Relaxed crystal structures

La2MgIn8 (P4/mmm), relaxed in r2SCAN:
{"group": "P4/mmm", "cell": {"a": 4.889, "c": 12.393}, "sites": [["La", "2g", 0, 0, 0.3113], ["Mg", "1a", 0, 0, 0], ["In", "2e", 0, 0.5, 0.5], ["In", "2h", 0.5, 0.5, 0.3113], ["In", "4i", 0, 0.5, 0.1287]]}

Mg2CdIn5 (Pbam), relaxed in r2SCAN:
{"group": "Pbam", "cell": {"a": 6.477, "b": 12.746, "c": 4.584}, "sites": [["Mg", "4g", 0.2441, 0.3738, 0], ["Cd", "2b", 0, 0, 0.5], ["In", "2d", 0, 0.5, 0.5], ["In", "4g", 0.2416, 0.1216, 0], ["In", "4h", 0.0052, 0.7532, 0.5]]}

YMg2In3 (Cmmm), relaxed in r2SCAN:
{"group": "Cmmm", "cell": {"a": 4.546, "b": 13.923, "c": 4.458}, "sites": [["Y", "2a", 0, 0, 0], ["Mg", "4i", 0, 0.3265, 0], ["In", "2c", 0.5, 0, 0.5], ["In", "4j", 0, 0.1703, 0.5]]}

YMg2In3 (Pmmm), relaxed in r2SCAN:
{"group": "Pmmm", "cell": {"a": 3.352, "b": 4.295, "c": 9.92}, "sites": [["Y", "1a", 0, 0, 0], ["Mg", "2q", 0, 0, 0.3419], ["In", "1h", 0.5, 0.5, 0.5], ["In", "2t", 0.5, 0.5, 0.1878]]}

YMg2In3 (Pmmm), relaxed in PBEsol:
{"group": "Pmmm", "cell": {"a": 3.263, "b": 4.328, "c": 9.863}, "sites": [["Y", "1a", 0, 0, 0], ["Mg", "2q", 0, 0, 0.34], ["In", "1h", 0.5, 0.5, 0.5], ["In", "2t", 0.5, 0.5, 0.1831]]}

Mg7In5 (C2/m), relaxed in r2SCAN:
{"group": "C2/m", "cell": {"a": 15.797, "b": 3.357, "c": 11.798, "beta": 118.22}, "sites": [["Mg", "2a", 0, 0, 0], ["Mg", "4i", 0.1454, 0, 0.7523], ["Mg", "4i", 0.1663, 0, 0.5037], ["Mg", "4i", 0.4728, 0, 0.747], ["In", "2d", 0, 0.5, 0.5], ["In", "4i", 0.1912, 0, 0.2578], ["In", "4i", 0.3384, 0, 0.0087]]}

Mg7In5 (Cmmm), relaxed in r2SCAN:
{"group": "Cmmm", "cell": {"a": 6.365, "b": 19.263, "c": 4.396}, "sites": [["Mg", "2a", 0, 0, 0], ["Mg", "4f", 0.25, 0.25, 0.5], ["Mg", "8q", 0.2519, 0.0833, 0.5], ["In", "2b", 0.5, 0, 0], ["In", "4i", 0, 0.1628, 0], ["In", "4i", 0, 0.332, 0]]}

Mg2In7 (P-31m), relaxed in r2SCAN:
{"group": "P-31m", "cell": {"a": 5.895, "c": 7.432}, "sites": [["Mg", "2c", "1/3", "2/3", 0], ["In", "1a", 0, 0, 0], ["In", "6k", 0.3401, 0, 0.3308]]}

Mg2In7 (C2/m), relaxed in r2SCAN:
{"group": "C2/m", "cell": {"a": 10.43, "b": 4.521, "c": 9.906, "beta": 108.98}, "sites": [["Mg", "4i", 0.6625, 0, 0.2213], ["In", "2a", 0, 0, 0], ["In", "4i", 0.3299, 0, 0.1099], ["In", "4i", -0.0062, 0, 0.3295], ["In", "4i", 0.3287, 0, 0.4441]]}
